Relaxed structures from a DFT study of these cases:
- a 2-atom Al cluster on Co(0001)
- a single Al adatom on Co(0001)
- a 3-atom Al cluster on Co(0001)
- a 4-atom Al cluster on Co(0001)
- a 5-atom Al cluster on Co(0001)
- a 6-atom Al cluster on Co(0001)

They can include metastable forms and reference structures, such as a clean host or a free molecule. Learned potentials proposed many of the starting structures, and made any amorphous part.

A slab (Al4Co64, net moment 114.2 μB), relaxed in r2SCAN+rVV10 with the first 32 atoms held:
68
Lattice="9.8556 0 0 4.9278 8.5352 0 0 0 24.5" pbc="T T F"
Co 0 0 2
Co 2.464 0 2
Co 4.928 0 2
Co 7.392 0 2
Co 1.232 2.134 2
Co 3.695 2.134 2
Co 6.16 2.134 2
Co 8.623 2.134 2
Co 2.464 4.268 2
Co 4.928 4.268 2
Co 7.392 4.268 2
Co 9.855 4.268 2
Co 3.695 6.402 2
Co 6.16 6.402 2
Co 8.623 6.402 2
Co 11.087 6.402 2
Co 2.464 1.422 4.003
Co 4.928 1.422 4.003
Co 7.392 1.422 4.003
Co 9.855 1.422 4.003
Co 3.695 3.556 4.003
Co 6.16 3.556 4.003
Co 8.623 3.556 4.003
Co 11.087 3.556 4.003
Co 4.928 5.691 4.003
Co 7.392 5.691 4.003
Co 9.855 5.691 4.003
Co 12.32 5.691 4.003
Co 6.16 7.824 4.003
Co 8.623 7.824 4.003
Co 11.087 7.824 4.003
Co 13.552 7.824 4.003
Co 11.09 2.145 6.05
Co 4.933 0.005 6.069
Co 3.702 2.138 6.064
Co 6.157 2.145 6.051
Co 8.619 2.137 6.065
Co 4.918 4.274 6.086
Co 7.381 4.264 6.051
Co 9.86 4.268 6.078
Co 12.318 4.269 6.086
Co 6.16 6.395 6.064
Co 8.623 6.395 6.069
Co 11.088 6.401 6.076
Co 13.55 6.402 6.087
Co 7.397 8.533 6.088
Co 12.321 8.531 6.078
Co 14.775 8.528 6.05
Co 4.956 1.442 7.993
Co 7.353 1.431 8.029
Co 9.864 1.419 7.965
Co 2.455 1.458 8.022
Co 3.697 3.545 8.023
Co 6.167 3.553 8.008
Co 8.598 3.585 8.03
Co 11.061 3.557 8.023
Co 4.938 5.696 8.023
Co 7.39 5.656 7.993
Co 9.846 5.684 8.021
Co 12.315 5.694 7.996
Co 6.125 7.814 8.022
Co 8.665 7.801 8.039
Co 11.088 7.836 8.021
Co 13.538 7.848 8.024
Al 3.781 0.801 9.969
Al 8.69 2.089 9.956
Al 7.356 6.994 9.969
Al 1.113 0.78 10.059

A slab (Al4Co64, net moment 115.6 μB), relaxed in r2SCAN+rVV10 with the first 32 atoms held:
68
Lattice="9.8556 0 0 4.9278 8.5352 0 0 0 24.5" pbc="T T F"
Co 0 0 2
Co 2.464 0 2
Co 4.928 0 2
Co 7.392 0 2
Co 1.232 2.134 2
Co 3.695 2.134 2
Co 6.16 2.134 2
Co 8.623 2.134 2
Co 2.464 4.268 2
Co 4.928 4.268 2
Co 7.392 4.268 2
Co 9.855 4.268 2
Co 3.695 6.402 2
Co 6.16 6.402 2
Co 8.623 6.402 2
Co 11.087 6.402 2
Co 2.464 1.422 4.003
Co 4.928 1.422 4.003
Co 7.392 1.422 4.003
Co 9.855 1.422 4.003
Co 3.695 3.556 4.003
Co 6.16 3.556 4.003
Co 8.623 3.556 4.003
Co 11.087 3.556 4.003
Co 4.928 5.691 4.003
Co 7.392 5.691 4.003
Co 9.855 5.691 4.003
Co 12.32 5.691 4.003
Co 6.16 7.824 4.003
Co 8.623 7.824 4.003
Co 11.087 7.824 4.003
Co 13.552 7.824 4.003
Co 0.01 0.006 6.056
Co 2.454 0.006 6.056
Co 4.932 0.002 6.072
Co 7.388 0.002 6.072
Co 1.232 2.123 6.056
Co 3.703 2.138 6.081
Co 6.16 2.136 6.081
Co 8.617 2.138 6.081
Co 2.468 4.271 6.072
Co 4.93 4.267 6.08
Co 7.39 4.267 6.081
Co 9.852 4.27 6.072
Co 3.696 6.397 6.072
Co 6.16 6.394 6.081
Co 8.625 6.397 6.072
Co 11.088 6.402 6.087
Co 2.462 1.422 8.005
Co 4.923 1.406 8.022
Co 7.396 1.405 8.022
Co 9.858 1.422 8.005
Co 11.088 3.512 7.987
Co 3.679 3.562 8.022
Co 6.16 3.557 7.992
Co 8.641 3.561 8.022
Co 4.915 5.703 8.021
Co 7.405 5.703 8.022
Co 6.16 7.827 8.005
Co 8.585 7.847 7.987
Co 13.591 7.847 7.987
Co 9.854 5.689 8.054
Co 12.323 5.69 8.054
Co 11.087 7.827 8.053
Al 11.092 4.674 10.005
Al 9.589 7.267 10.004
Al 12.583 7.271 10.005
Al 11.087 6.403 11.917

A slab (Al5Co64, net moment 109.1 μB), relaxed in RPBE with the first 32 atoms held:
69
Lattice="10.0624 0 0 5.0312 8.7143 0 0 0 25.014" pbc="T T F"
Co 0 0 2.042
Co 2.516 0 2.042
Co 5.031 0 2.042
Co 7.547 0 2.042
Co 1.258 2.179 2.042
Co 3.773 2.179 2.042
Co 6.289 2.179 2.042
Co 8.804 2.179 2.042
Co 2.516 4.357 2.042
Co 5.031 4.357 2.042
Co 7.547 4.357 2.042
Co 10.062 4.357 2.042
Co 3.773 6.536 2.042
Co 6.289 6.536 2.042
Co 8.804 6.536 2.042
Co 11.32 6.536 2.042
Co 2.516 1.452 4.087
Co 5.031 1.452 4.087
Co 7.547 1.452 4.087
Co 10.062 1.452 4.087
Co 3.773 3.631 4.087
Co 6.289 3.631 4.087
Co 8.804 3.631 4.087
Co 11.32 3.631 4.087
Co 5.031 5.81 4.087
Co 7.547 5.81 4.087
Co 10.062 5.81 4.087
Co 12.578 5.81 4.087
Co 6.289 7.988 4.087
Co 8.804 7.988 4.087
Co 11.32 7.988 4.087
Co 13.836 7.988 4.087
Co 3.774 2.188 6.141
Co 2.521 0 6.17
Co 5.027 0 6.169
Co 1.26 2.174 6.164
Co 6.288 2.174 6.164
Co 8.805 2.178 6.169
Co 2.513 4.354 6.168
Co 5.036 4.354 6.169
Co 7.549 4.357 6.186
Co 10.061 4.357 6.186
Co 3.774 6.53 6.162
Co 6.288 6.529 6.173
Co 8.806 6.532 6.19
Co 11.323 6.529 6.173
Co 5.045 8.713 6.178
Co 12.565 8.713 6.178
Co 2.555 1.472 8.122
Co 4.995 1.472 8.122
Co 3.775 3.631 8.128
Co 5.029 5.767 8.148
Co 12.582 5.767 8.147
Co 13.838 7.995 8.139
Co 7.541 1.483 8.162
Co 10.07 1.483 8.162
Co 6.284 3.619 8.156
Co 8.806 3.627 8.151
Co 11.328 3.619 8.156
Co 7.54 5.803 8.159
Co 10.072 5.803 8.159
Co 6.324 7.966 8.153
Co 8.806 8 8.18
Co 11.288 7.966 8.153
Al 1.431 0.798 10.119
Al 6.118 0.798 10.119
Al 8.806 0.904 10.228
Al 5.141 7.128 10.169
Al 12.474 7.128 10.168

A slab (Al5Co64, net moment 109.4 μB), relaxed in RPBE with the first 32 atoms held:
69
Lattice="10.0624 0 0 5.0312 8.7143 0 0 0 25.014" pbc="T T F"
Co 0 0 2.042
Co 2.516 0 2.042
Co 5.031 0 2.042
Co 7.547 0 2.042
Co 1.258 2.179 2.042
Co 3.773 2.179 2.042
Co 6.289 2.179 2.042
Co 8.804 2.179 2.042
Co 2.516 4.357 2.042
Co 5.031 4.357 2.042
Co 7.547 4.357 2.042
Co 10.062 4.357 2.042
Co 3.773 6.536 2.042
Co 6.289 6.536 2.042
Co 8.804 6.536 2.042
Co 11.32 6.536 2.042
Co 2.516 1.452 4.087
Co 5.031 1.452 4.087
Co 7.547 1.452 4.087
Co 10.062 1.452 4.087
Co 3.773 3.631 4.087
Co 6.289 3.631 4.087
Co 8.804 3.631 4.087
Co 11.32 3.631 4.087
Co 5.031 5.81 4.087
Co 7.547 5.81 4.087
Co 10.062 5.81 4.087
Co 12.578 5.81 4.087
Co 6.289 7.988 4.087
Co 8.804 7.988 4.087
Co 11.32 7.988 4.087
Co 13.836 7.988 4.087
Co 7.566 4.349 6.143
Co 2.526 0.003 6.17
Co 5.028 0.005 6.211
Co 10.055 0.006 6.163
Co 1.265 2.178 6.186
Co 3.779 2.172 6.17
Co 6.289 2.173 6.171
Co 8.806 2.182 6.168
Co 5.027 4.36 6.163
Co 10.061 4.357 6.168
Co 12.57 4.365 6.163
Co 6.288 6.543 6.162
Co 8.812 6.544 6.172
Co 11.327 6.544 6.171
Co 13.83 6.542 6.166
Co 12.576 8.707 6.17
Co 7.557 1.413 8.133
Co 2.52 1.452 8.144
Co 3.724 3.614 8.126
Co 6.294 3.651 8.131
Co 7.531 5.794 8.133
Co 10.104 5.824 8.134
Co 6.282 8.042 8.127
Co 11.323 7.989 8.149
Co 5.038 1.479 8.189
Co 10.048 1.46 8.157
Co 8.817 3.627 8.162
Co 11.308 3.644 8.157
Co 5.01 5.824 8.156
Co 12.591 5.801 8.156
Co 8.786 7.971 8.189
Co 13.852 7.984 8.156
Al 7.484 2.737 10.111
Al 4.874 4.244 10.104
Al 8.924 5.225 10.112
Al 6.314 6.729 10.104
Al 6.897 4.734 11.786

A slab (Al5Co64, net moment 113.7 μB), relaxed in r2SCAN+rVV10 with the first 32 atoms held:
69
Lattice="9.8556 0 0 4.9278 8.5352 0 0 0 24.5" pbc="T T F"
Co 0 0 2
Co 2.464 0 2
Co 4.928 0 2
Co 7.392 0 2
Co 1.232 2.134 2
Co 3.695 2.134 2
Co 6.16 2.134 2
Co 8.623 2.134 2
Co 2.464 4.268 2
Co 4.928 4.268 2
Co 7.392 4.268 2
Co 9.855 4.268 2
Co 3.695 6.402 2
Co 6.16 6.402 2
Co 8.623 6.402 2
Co 11.087 6.402 2
Co 2.464 1.422 4.003
Co 4.928 1.422 4.003
Co 7.392 1.422 4.003
Co 9.855 1.422 4.003
Co 3.695 3.556 4.003
Co 6.16 3.556 4.003
Co 8.623 3.556 4.003
Co 11.087 3.556 4.003
Co 4.928 5.691 4.003
Co 7.392 5.691 4.003
Co 9.855 5.691 4.003
Co 12.32 5.691 4.003
Co 6.16 7.824 4.003
Co 8.623 7.824 4.003
Co 11.087 7.824 4.003
Co 13.552 7.824 4.003
Co 3.696 2.149 6.036
Co 0.015 0 6.081
Co 7.377 0 6.081
Co 1.229 2.131 6.062
Co 6.163 2.131 6.062
Co 8.624 2.13 6.073
Co 4.936 4.266 6.066
Co 7.395 4.27 6.079
Co 9.853 4.27 6.079
Co 12.311 4.266 6.066
Co 3.696 6.402 6.061
Co 6.157 6.396 6.071
Co 8.624 6.399 6.088
Co 11.091 6.396 6.071
Co 7.398 8.533 6.07
Co 9.85 8.533 6.07
Co 2.5 1.439 7.983
Co 4.892 1.439 7.983
Co 7.383 1.45 8.039
Co 9.865 1.45 8.039
Co 6.147 3.542 8.017
Co 11.1 3.543 8.017
Co 3.696 3.552 7.985
Co 8.624 3.552 8.009
Co 4.916 5.65 8.021
Co 12.331 5.649 8.02
Co 7.383 5.681 8.019
Co 9.865 5.681 8.019
Co 6.193 7.801 8.028
Co 8.624 7.839 8.048
Co 11.054 7.8 8.028
Co 13.551 7.83 8.01
Al 1.417 0.78 9.977
Al 5.976 0.779 9.977
Al 5.037 6.981 10.029
Al 12.212 6.981 10.029
Al 8.624 0.87 10.095

A slab (Al5Co64, net moment 114.4 μB), relaxed in r2SCAN+rVV10 with the first 32 atoms held:
69
Lattice="9.8556 0 0 4.9278 8.5352 0 0 0 24.5" pbc="T T F"
Co 0 0 2
Co 2.464 0 2
Co 4.928 0 2
Co 7.392 0 2
Co 1.232 2.134 2
Co 3.695 2.134 2
Co 6.16 2.134 2
Co 8.623 2.134 2
Co 2.464 4.268 2
Co 4.928 4.268 2
Co 7.392 4.268 2
Co 9.855 4.268 2
Co 3.695 6.402 2
Co 6.16 6.402 2
Co 8.623 6.402 2
Co 11.087 6.402 2
Co 2.464 1.422 4.003
Co 4.928 1.422 4.003
Co 7.392 1.422 4.003
Co 9.855 1.422 4.003
Co 3.695 3.556 4.003
Co 6.16 3.556 4.003
Co 8.623 3.556 4.003
Co 11.087 3.556 4.003
Co 4.928 5.691 4.003
Co 7.392 5.691 4.003
Co 9.855 5.691 4.003
Co 12.32 5.691 4.003
Co 6.16 7.824 4.003
Co 8.623 7.824 4.003
Co 11.087 7.824 4.003
Co 13.552 7.824 4.003
Co 2.474 0.002 6.071
Co 4.92 0.006 6.112
Co 9.85 0.009 6.063
Co 1.238 2.132 6.087
Co 3.7 2.126 6.071
Co 6.157 2.127 6.07
Co 8.62 2.137 6.073
Co 4.928 4.27 6.061
Co 7.413 4.257 6.052
Co 9.852 4.271 6.072
Co 12.31 4.269 6.063
Co 6.159 6.402 6.061
Co 8.629 6.409 6.07
Co 11.097 6.41 6.07
Co 13.545 6.407 6.065
Co 12.317 8.524 6.07
Co 2.468 1.421 8.006
Co 7.395 1.38 8.007
Co 9.836 1.431 8.018
Co 3.653 3.545 7.994
Co 6.16 3.576 8.005
Co 8.63 3.554 8.047
Co 11.071 3.57 8.018
Co 4.909 5.702 8.023
Co 7.375 5.682 8.005
Co 9.895 5.71 8.006
Co 12.332 5.681 8.016
Co 11.09 7.824 8.015
Co 13.566 7.819 8.016
Co 6.149 7.869 7.994
Co 4.936 1.447 8.056
Co 8.608 7.807 8.056
Al 7.303 2.679 9.97
Al 4.787 4.142 9.967
Al 8.725 5.141 9.97
Al 6.199 6.589 9.967
Al 6.762 4.633 11.649

A slab (Al6Co64, net moment 108.2 μB), relaxed in RPBE with the first 32 atoms held:
70
Lattice="10.0624 0 0 5.0312 8.7143 0 0 0 25.014" pbc="T T F"
Co 0 0 2.042
Co 2.516 0 2.042
Co 5.031 0 2.042
Co 7.547 0 2.042
Co 1.258 2.179 2.042
Co 3.773 2.179 2.042
Co 6.289 2.179 2.042
Co 8.804 2.179 2.042
Co 2.516 4.357 2.042
Co 5.031 4.357 2.042
Co 7.547 4.357 2.042
Co 10.062 4.357 2.042
Co 3.773 6.536 2.042
Co 6.289 6.536 2.042
Co 8.804 6.536 2.042
Co 11.32 6.536 2.042
Co 2.516 1.452 4.087
Co 5.031 1.452 4.087
Co 7.547 1.452 4.087
Co 10.062 1.452 4.087
Co 3.773 3.631 4.087
Co 6.289 3.631 4.087
Co 8.804 3.631 4.087
Co 11.32 3.631 4.087
Co 5.031 5.81 4.087
Co 7.547 5.81 4.087
Co 10.062 5.81 4.087
Co 12.578 5.81 4.087
Co 6.289 7.988 4.087
Co 8.804 7.988 4.087
Co 11.32 7.988 4.087
Co 13.836 7.988 4.087
Co 8.805 2.179 6.116
Co 0.001 0.001 6.166
Co 2.508 0.005 6.181
Co 5.039 0.005 6.181
Co 7.547 0.001 6.166
Co 1.258 2.179 6.165
Co 3.773 2.178 6.164
Co 6.29 2.178 6.166
Co 2.516 4.357 6.184
Co 5.032 4.357 6.184
Co 7.548 4.357 6.166
Co 10.062 4.357 6.166
Co 3.774 6.536 6.184
Co 6.29 6.536 6.163
Co 8.805 6.527 6.182
Co 11.32 6.536 6.164
Co 7.585 1.474 8.112
Co 10.026 1.475 8.111
Co 3.774 3.634 8.146
Co 8.806 3.588 8.112
Co 5.03 5.809 8.145
Co 12.581 5.809 8.146
Co 2.511 1.493 8.156
Co 5.037 1.493 8.155
Co 6.302 3.624 8.175
Co 11.309 3.624 8.175
Co 7.515 5.786 8.155
Co 10.095 5.785 8.156
Co 6.253 7.973 8.155
Co 8.805 7.989 8.162
Co 11.358 7.973 8.156
Co 13.837 8.003 8.175
Al 1.083 0.825 10.115
Al 6.463 0.828 10.116
Al 8.803 4.884 10.116
Al 3.773 0.906 10.216
Al 7.391 7.173 10.217
Al 10.218 7.173 10.216

A slab (Al6Co64, net moment 109.5 μB), relaxed in RPBE with the first 32 atoms held:
70
Lattice="10.0624 0 0 5.0312 8.7143 0 0 0 25.014" pbc="T T F"
Co 0 0 2.042
Co 2.516 0 2.042
Co 5.031 0 2.042
Co 7.547 0 2.042
Co 1.258 2.179 2.042
Co 3.773 2.179 2.042
Co 6.289 2.179 2.042
Co 8.804 2.179 2.042
Co 2.516 4.357 2.042
Co 5.031 4.357 2.042
Co 7.547 4.357 2.042
Co 10.062 4.357 2.042
Co 3.773 6.536 2.042
Co 6.289 6.536 2.042
Co 8.804 6.536 2.042
Co 11.32 6.536 2.042
Co 2.516 1.452 4.087
Co 5.031 1.452 4.087
Co 7.547 1.452 4.087
Co 10.062 1.452 4.087
Co 3.773 3.631 4.087
Co 6.289 3.631 4.087
Co 8.804 3.631 4.087
Co 11.32 3.631 4.087
Co 5.031 5.81 4.087
Co 7.547 5.81 4.087
Co 10.062 5.81 4.087
Co 12.578 5.81 4.087
Co 6.289 7.988 4.087
Co 8.804 7.988 4.087
Co 11.32 7.988 4.087
Co 13.836 7.988 4.087
Co 6.277 2.188 6.148
Co 7.557 4.358 6.13
Co 10.068 8.708 6.13
Co 2.524 0.01 6.159
Co 10.061 0.003 6.179
Co 1.267 2.178 6.18
Co 3.766 2.189 6.192
Co 8.811 2.175 6.17
Co 2.531 4.35 6.219
Co 5.021 4.361 6.192
Co 10.085 4.352 6.164
Co 3.78 6.531 6.18
Co 6.286 6.526 6.158
Co 8.813 6.533 6.176
Co 11.338 6.521 6.164
Co 12.586 8.713 6.17
Co 5.013 1.383 8.116
Co 6.341 3.683 8.117
Co 8.813 3.683 8.121
Co 7.551 5.812 8.132
Co 10.074 5.804 8.143
Co 6.334 7.963 8.112
Co 8.806 7.985 8.132
Co 11.28 7.958 8.121
Co 2.502 1.439 8.178
Co 7.5 1.48 8.156
Co 10.058 1.468 8.184
Co 3.824 3.603 8.234
Co 11.316 3.623 8.171
Co 5.037 5.83 8.178
Co 12.585 5.819 8.171
Co 13.822 7.986 8.184
Al 5.593 2.579 10.107
Al 5.243 8.597 10.11
Al 8.792 2.399 10.158
Al 12.384 8.615 10.159
Al 6.936 1.805 12.172
Al 9.102 0.556 12.332

A slab (Al6Co64, net moment 113 μB), relaxed in r2SCAN+rVV10 with the first 32 atoms held:
70
Lattice="9.8556 0 0 4.9278 8.5352 0 0 0 24.5" pbc="T T F"
Co 0 0 2
Co 2.464 0 2
Co 4.928 0 2
Co 7.392 0 2
Co 1.232 2.134 2
Co 3.695 2.134 2
Co 6.16 2.134 2
Co 8.623 2.134 2
Co 2.464 4.268 2
Co 4.928 4.268 2
Co 7.392 4.268 2
Co 9.855 4.268 2
Co 3.695 6.402 2
Co 6.16 6.402 2
Co 8.623 6.402 2
Co 11.087 6.402 2
Co 2.464 1.422 4.003
Co 4.928 1.422 4.003
Co 7.392 1.422 4.003
Co 9.855 1.422 4.003
Co 3.695 3.556 4.003
Co 6.16 3.556 4.003
Co 8.623 3.556 4.003
Co 11.087 3.556 4.003
Co 4.928 5.691 4.003
Co 7.392 5.691 4.003
Co 9.855 5.691 4.003
Co 12.32 5.691 4.003
Co 6.16 7.824 4.003
Co 8.623 7.824 4.003
Co 11.087 7.824 4.003
Co 13.552 7.824 4.003
Co 8.624 2.134 6.017
Co 2.455 0.005 6.087
Co 4.937 0.005 6.087
Co 1.234 2.135 6.067
Co 3.696 2.131 6.069
Co 6.157 2.135 6.067
Co 2.464 4.268 6.076
Co 4.928 4.268 6.076
Co 7.389 4.269 6.067
Co 9.858 4.269 6.067
Co 3.696 6.401 6.077
Co 6.162 6.403 6.069
Co 8.624 6.391 6.087
Co 11.085 6.403 6.069
Co 4.928 8.533 6.067
Co 12.319 8.533 6.067
Co 7.426 1.442 7.977
Co 9.821 1.442 7.977
Co 2.457 1.46 8.034
Co 4.934 1.46 8.034
Co 6.177 3.546 8.042
Co 8.623 3.517 7.977
Co 11.07 3.546 8.041
Co 3.696 3.562 8.004
Co 4.922 5.687 8.004
Co 7.362 5.666 8.034
Co 9.885 5.666 8.034
Co 12.324 5.687 8.004
Co 6.124 7.811 8.034
Co 8.623 7.824 8.042
Co 11.123 7.811 8.034
Co 13.551 7.845 8.042
Al 1.055 0.813 9.979
Al 6.336 0.813 9.979
Al 8.623 4.775 9.979
Al 3.695 0.881 10.088
Al 7.245 7.028 10.088
Al 10.002 7.028 10.089

A slab (Al6Co64, net moment 113.8 μB), relaxed in r2SCAN+rVV10 with the first 32 atoms held:
70
Lattice="9.8556 0 0 4.9278 8.5352 0 0 0 24.5" pbc="T T F"
Co 0 0 2
Co 2.464 0 2
Co 4.928 0 2
Co 7.392 0 2
Co 1.232 2.134 2
Co 3.695 2.134 2
Co 6.16 2.134 2
Co 8.623 2.134 2
Co 2.464 4.268 2
Co 4.928 4.268 2
Co 7.392 4.268 2
Co 9.855 4.268 2
Co 3.695 6.402 2
Co 6.16 6.402 2
Co 8.623 6.402 2
Co 11.087 6.402 2
Co 2.464 1.422 4.003
Co 4.928 1.422 4.003
Co 7.392 1.422 4.003
Co 9.855 1.422 4.003
Co 3.695 3.556 4.003
Co 6.16 3.556 4.003
Co 8.623 3.556 4.003
Co 11.087 3.556 4.003
Co 4.928 5.691 4.003
Co 7.392 5.691 4.003
Co 9.855 5.691 4.003
Co 12.32 5.691 4.003
Co 6.16 7.824 4.003
Co 8.623 7.824 4.003
Co 11.087 7.824 4.003
Co 13.552 7.824 4.003
Co 8.635 2.154 6.047
Co 12.313 4.282 6.036
Co 2.467 0.015 6.076
Co 4.924 0.002 6.067
Co 1.25 2.126 6.081
Co 3.702 2.11 6.117
Co 6.146 2.136 6.077
Co 4.924 4.258 6.064
Co 7.391 4.258 6.082
Co 9.846 4.259 6.068
Co 3.701 6.391 6.067
Co 6.164 6.386 6.056
Co 8.621 6.404 6.079
Co 11.08 6.393 6.059
Co 12.325 8.53 6.056
Co 14.779 8.531 6.057
Co 7.419 1.415 7.987
Co 9.849 1.401 7.99
Co 3.633 3.579 7.971
Co 6.134 3.579 8.034
Co 11.113 3.584 7.994
Co 4.92 5.701 8.026
Co 7.389 5.669 8.014
Co 9.86 5.67 8.014
Co 12.318 5.703 8
Co 6.202 7.783 7.972
Co 8.616 7.825 7.994
Co 11.069 7.788 7.991
Co 13.553 7.8 8.029
Co 4.951 1.363 8.096
Co 8.619 3.557 8.056
Co 2.459 1.45 8.213
Al 7.193 -0.001 9.968
Al 10.057 2.808 9.964
Al 4.653 2.947 9.963
Al 5.168 8.465 9.954
Al 7.292 2.852 10.055
Al 8.71 1.324 11.678
